Relaxed structures: Fm-3m Ir(111) on Fm-3m HfN(100)

5 cells of Ir(111) on 3 of HfN(100), with [1-21] along [001]; the film is strained by −0.1% and −3.8% in the plane and +1.1% along its normal. The learned potential PET-MAD placed the film on the substrate, for up to three pairs of terminations. DFT then relaxed up to 6 Å on each side of the interface, with the rest of the substrate held and the rest of the film rigid, and the same atoms of each slab alone.

The interface (Hf18Ir30N18), relaxed in r2SCAN+rVV10:
66
Lattice="3.192 3.192 0 -6.3839 3.192 0 0 0 38.4" pbc="T T F"
N -6.377 3.192 6.526
N -3.185 3.192 6.526
N 0.007 3.192 6.526
Hf -1.591 1.596 6.727
Hf -4.783 4.788 6.727
Hf -1.591 4.788 6.727
N -1.592 1.595 8.865
Hf -6.382 3.191 8.887
Hf -3.19 3.191 8.887
Hf 0.002 3.191 8.887
N -4.784 4.787 8.865
N -1.592 4.787 8.865
N 0 0 11.138
Hf -1.596 1.596 11.138
Hf 1.596 1.596 11.138
N -3.192 3.192 11.138
N 0 3.192 11.138
Hf -1.596 4.788 11.138
N -1.599 1.595 13.407
N 1.593 1.594 13.408
Hf -3.195 3.19 13.394
Hf -0.003 3.189 13.394
Hf 3.189 3.19 13.394
N -1.599 4.785 13.408
Hf -1.606 1.587 15.748
Hf 1.593 1.592 15.748
N -3.197 3.189 15.709
N -0.007 3.186 15.707
N 3.188 3.188 15.707
Hf -1.6 4.787 15.748
N -1.613 1.582 17.82
N 1.589 1.594 17.823
N -1.599 4.783 17.824
Hf -0.048 3.144 18.375
Hf -6.375 3.199 18.387
Hf -3.18 3.211 18.385
Ir 0.147 1.393 20.793
Ir -4.32 2.67 20.771
Ir -1.738 3.278 20.797
Ir 0.811 3.927 20.778
Ir -3.644 5.19 20.772
Ir 1.25 2.459 23.036
Ir -5.782 3.093 23.037
Ir -3.222 3.722 23.036
Ir -0.662 4.37 23.034
Ir -1.302 1.819 23.052
Ir -2.775 2.252 25.273
Ir -0.223 2.891 25.278
Ir 2.332 3.53 25.274
Ir -4.694 4.169 25.259
Ir -2.137 4.804 25.258
Ir 0.206 1.409 27.505
Ir -4.263 2.686 27.505
Ir -1.709 3.324 27.505
Ir 0.845 3.962 27.505
Ir -3.624 5.239 27.505
Ir -1.266 1.846 29.724
Ir 1.287 2.485 29.724
Ir -5.735 3.123 29.724
Ir -3.182 3.761 29.724
Ir -0.628 4.4 29.724
Ir -2.742 2.284 31.917
Ir -0.188 2.922 31.917
Ir 2.365 3.561 31.917
Ir -4.657 4.199 31.917
Ir -2.104 4.838 31.917

The strained slab of Fm-3m Ir(111) alone (Ir30), relaxed in r2SCAN+rVV10:
30
Lattice="3.192 3.192 0 -6.3839 3.192 0 0 0 25.6" pbc="T T F"
Ir 0.159 1.365 7.262
Ir -4.31 2.642 7.262
Ir -1.757 3.28 7.262
Ir 0.797 3.919 7.262
Ir -3.672 5.196 7.262
Ir -1.318 1.808 9.458
Ir 1.235 2.446 9.458
Ir -5.787 3.085 9.458
Ir -3.233 3.723 9.458
Ir -0.68 4.362 9.458
Ir -2.791 2.249 11.684
Ir -0.237 2.887 11.684
Ir 2.316 3.525 11.684
Ir -4.706 4.164 11.684
Ir -2.153 4.802 11.684
Ir 0.19 1.403 13.925
Ir -4.278 2.68 13.925
Ir -1.725 3.318 13.925
Ir 0.829 3.957 13.925
Ir -3.64 5.234 13.925
Ir -1.282 1.841 16.144
Ir 1.271 2.479 16.144
Ir -5.751 3.118 16.144
Ir -3.198 3.756 16.144
Ir -0.644 4.394 16.144
Ir -2.758 2.279 18.337
Ir -0.204 2.917 18.337
Ir 2.349 3.555 18.337
Ir -4.673 4.194 18.337
Ir -2.119 4.832 18.337
